Relaxed structures: I4/mmm SrGa4(112) on P63/mmc MoTe2(0001)

3 cells of SrGa4(112) on 10 of MoTe2(0001), with [1-10] along [1-100]; the film is strained by −1.4% and −4.2% in the plane and +2.4% along its normal. The learned potential PET-MAD placed the film on the substrate, for up to three pairs of terminations. DFT then relaxed up to 6 Å on each side of the interface, with the rest of the substrate held and the rest of the film rigid, and the same atoms of each slab alone.

The interface (60 Ga, 40 Mo, 15 Sr and 80 Te atoms), relaxed in r2SCAN+rVV10:
195
Lattice="0 6.1415 0 -17.7291 0 0 0 0 53.76" pbc="T T F"
Te -15.961 1.024 7.062
Te -12.415 1.024 7.062
Te -8.87 1.024 7.062
Te -5.324 1.024 7.062
Te -1.778 1.024 7.062
Te -14.188 4.094 7.062
Te -10.642 4.094 7.062
Te -7.097 4.094 7.062
Te -3.551 4.094 7.062
Te -0.005 4.094 7.062
Mo -14.19 2.048 8.852
Mo -10.644 2.048 8.852
Mo -7.099 2.048 8.852
Mo -3.553 2.048 8.852
Mo -0.007 2.048 8.852
Mo -15.963 5.119 8.852
Mo -12.417 5.119 8.852
Mo -8.871 5.119 8.852
Mo -5.326 5.119 8.852
Mo -1.78 5.119 8.852
Te -15.962 1.024 10.646
Te -12.416 1.024 10.646
Te -8.87 1.024 10.646
Te -5.325 1.024 10.646
Te -1.779 1.024 10.646
Te -14.189 4.094 10.646
Te -10.643 4.094 10.646
Te -7.098 4.094 10.646
Te -3.552 4.094 10.646
Te -0.006 4.094 10.646
Te -14.183 2.047 14.123
Te -10.637 2.047 14.123
Te -7.092 2.047 14.123
Te -3.546 2.047 14.123
Te 0 2.047 14.123
Te -15.956 5.118 14.123
Te -12.41 5.118 14.123
Te -8.865 5.118 14.123
Te -5.319 5.118 14.123
Te -1.773 5.118 14.123
Mo -15.956 1.024 15.919
Mo -12.41 1.024 15.919
Mo -8.865 1.024 15.919
Mo -5.319 1.024 15.919
Mo -1.773 1.024 15.919
Mo -14.183 4.094 15.919
Mo -10.637 4.094 15.919
Mo -7.092 4.094 15.919
Mo -3.546 4.094 15.919
Mo 0 4.094 15.919
Te -14.183 2.047 17.714
Te -10.637 2.047 17.714
Te -7.092 2.047 17.714
Te -3.546 2.047 17.714
Te 0 2.047 17.714
Te -15.956 5.118 17.714
Te -12.41 5.118 17.714
Te -8.865 5.118 17.714
Te -5.319 5.118 17.714
Te -1.773 5.118 17.714
Te -15.956 1.024 21.243
Te -12.41 1.024 21.243
Te -8.865 1.024 21.243
Te -5.319 1.024 21.243
Te -1.773 1.024 21.243
Te -14.183 4.094 21.243
Te -10.637 4.094 21.243
Te -7.092 4.094 21.243
Te -3.546 4.094 21.243
Te 0 4.094 21.243
Mo -14.183 2.047 23.038
Mo -10.637 2.047 23.038
Mo -7.092 2.047 23.038
Mo -3.546 2.047 23.038
Mo 0 2.047 23.038
Mo -15.956 5.118 23.038
Mo -12.41 5.118 23.038
Mo -8.865 5.118 23.038
Mo -5.319 5.118 23.038
Mo -1.773 5.118 23.038
Te -15.956 1.024 24.834
Te -12.41 1.024 24.834
Te -8.865 1.024 24.834
Te -5.319 1.024 24.834
Te -1.773 1.024 24.834
Te -14.183 4.094 24.834
Te -10.637 4.094 24.834
Te -7.092 4.094 24.834
Te -3.546 4.094 24.834
Te 0 4.094 24.834
Te -17.725 2.023 28.3
Te -14.165 2.025 28.297
Te -10.624 2.032 28.322
Te -7.081 2.01 28.299
Te -3.534 2.03 28.306
Te -15.947 5.096 28.291
Te -12.387 5.098 28.337
Te -8.861 5.095 28.316
Te -5.303 5.093 28.32
Te -1.777 5.096 28.315
Mo -15.942 1.004 30.087
Mo -12.402 1.024 30.116
Mo -8.849 1 30.104
Mo -5.3 1.019 30.103
Mo -1.77 1.005 30.102
Mo -7.087 4.05 30.086
Mo -17.717 4.074 30.087
Mo -14.19 4.061 30.095
Mo -10.611 4.063 30.136
Mo -3.535 4.055 30.125
Te -17.71 2.024 31.87
Te -14.185 2.028 31.909
Te -10.637 2.018 31.912
Te -7.056 2.019 31.908
Te -3.54 2.018 31.925
Te -15.954 5.099 31.869
Te -12.416 5.097 31.892
Te -8.822 5.093 31.91
Te -5.325 5.1 31.88
Te -1.755 5.095 31.9
Ga -17.428 1.991 34.813
Ga -11.484 1.997 34.85
Ga -5.611 1.996 34.798
Sr -6.845 5.061 35.062
Ga -3.885 0.207 35.228
Sr -0.946 5.062 35.248
Ga -15.69 0.212 35.293
Ga -15.69 3.772 35.293
Ga -3.885 3.773 35.263
Sr -12.735 5.062 35.276
Ga -9.785 0.213 35.374
Ga -9.783 3.772 35.381
Ga -13.895 1.99 35.633
Ga -2.104 1.989 35.647
Ga -7.972 1.989 35.702
Ga -4.454 5.07 37.54
Ga -16.264 5.066 37.58
Ga -10.362 5.064 37.625
Ga -14.395 0.605 37.959
Ga -8.482 0.599 37.977
Ga -2.581 0.595 37.953
Ga -14.394 3.38 37.951
Ga -8.482 3.387 37.978
Ga -2.586 3.393 37.954
Sr -5.545 1.996 38.145
Sr -17.381 1.994 38.161
Sr -11.458 1.994 38.17
Ga -6.668 5.064 38.622
Ga -0.762 5.061 38.643
Ga -12.591 5.062 38.658
Ga -14.789 1.995 40.24
Ga -8.88 1.995 40.24
Ga -2.97 1.995 40.24
Ga -12.902 0.387 40.838
Ga -6.992 0.387 40.838
Ga -1.083 0.387 40.838
Ga -12.906 3.602 40.843
Ga -6.996 3.602 40.843
Ga -1.086 3.602 40.843
Sr -15.857 5.068 40.841
Sr -9.947 5.068 40.841
Sr -4.037 5.068 40.841
Ga -16.931 1.994 41.438
Ga -11.022 1.994 41.438
Ga -5.112 1.994 41.438
Ga -13.223 5.068 43.018
Ga -7.313 5.068 43.018
Ga -1.404 5.068 43.018
Sr -14.347 1.998 43.49
Sr -8.438 1.998 43.49
Sr -2.528 1.998 43.49
Ga -17.302 0.593 43.667
Ga -11.393 0.593 43.667
Ga -5.483 0.593 43.667
Ga -17.302 3.402 43.662
Ga -11.392 3.402 43.662
Ga -5.483 3.402 43.662
Ga -15.436 5.066 44.09
Ga -9.526 5.066 44.09
Ga -3.616 5.066 44.09
Ga -11.847 2.005 45.978
Ga -5.938 2.005 45.978
Ga -0.028 2.005 45.978
Ga -15.951 0.241 46.351
Ga -10.041 0.241 46.351
Ga -4.131 0.241 46.351
Ga -15.95 3.763 46.362
Ga -10.04 3.763 46.362
Ga -4.13 3.763 46.362
Sr -13.012 5.076 46.397
Sr -7.102 5.076 46.397
Sr -1.192 5.076 46.397
Ga -14.237 2.003 46.768
Ga -8.328 2.003 46.768
Ga -2.418 2.003 46.768

The strained slab of I4/mmm SrGa4(112) alone (60 Ga and 15 Sr atoms), relaxed in r2SCAN+rVV10:
75
Lattice="0 6.1415 0 -17.7291 0 0 0 0 25.6" pbc="T T F"
Ga -17.472 1.978 6.818
Ga -11.562 1.978 6.819
Ga -5.653 1.978 6.819
Ga -15.751 0.209 7.229
Ga -9.841 0.209 7.229
Ga -3.932 0.209 7.23
Ga -15.751 3.748 7.229
Ga -9.841 3.748 7.229
Ga -3.932 3.748 7.229
Sr -12.793 5.049 7.237
Sr -6.883 5.049 7.237
Sr -0.974 5.049 7.237
Ga -13.938 1.978 7.637
Ga -8.028 1.978 7.636
Ga -2.118 1.978 7.637
Ga -16.275 5.049 9.518
Ga -10.365 5.049 9.517
Ga -4.455 5.049 9.518
Ga -14.401 0.57 9.94
Ga -8.491 0.571 9.94
Ga -2.582 0.57 9.94
Ga -14.401 3.386 9.939
Ga -8.491 3.386 9.939
Ga -2.581 3.386 9.939
Sr -17.374 1.979 10.133
Sr -11.464 1.979 10.133
Sr -5.555 1.979 10.133
Ga -12.572 5.048 10.614
Ga -6.663 5.048 10.614
Ga -0.753 5.048 10.614
Ga -14.776 1.98 12.199
Ga -8.866 1.98 12.199
Ga -2.957 1.98 12.199
Ga -12.889 0.372 12.796
Ga -6.979 0.372 12.796
Ga -1.069 0.372 12.796
Ga -12.893 3.587 12.802
Ga -6.983 3.587 12.802
Ga -1.073 3.587 12.802
Sr -15.844 5.053 12.799
Sr -9.934 5.053 12.799
Sr -4.024 5.053 12.799
Ga -16.918 1.979 13.397
Ga -11.008 1.979 13.397
Ga -5.099 1.979 13.397
Ga -13.21 5.053 14.976
Ga -7.3 5.053 14.976
Ga -1.391 5.053 14.976
Sr -14.334 1.983 15.448
Sr -8.424 1.983 15.448
Sr -2.515 1.983 15.448
Ga -17.289 0.579 15.626
Ga -11.38 0.579 15.626
Ga -5.47 0.579 15.626
Ga -17.289 3.387 15.62
Ga -11.379 3.387 15.62
Ga -5.47 3.387 15.62
Ga -15.423 5.051 16.049
Ga -9.513 5.051 16.049
Ga -3.603 5.051 16.049
Ga -11.834 1.99 17.936
Ga -5.924 1.99 17.936
Ga -0.015 1.99 17.936
Ga -15.938 0.226 18.309
Ga -10.028 0.226 18.309
Ga -4.118 0.226 18.309
Ga -15.937 3.748 18.32
Ga -10.027 3.748 18.32
Ga -4.117 3.748 18.32
Sr -12.999 5.061 18.356
Sr -7.089 5.061 18.356
Sr -1.179 5.061 18.356
Ga -14.224 1.988 18.726
Ga -8.315 1.988 18.726
Ga -2.405 1.988 18.726
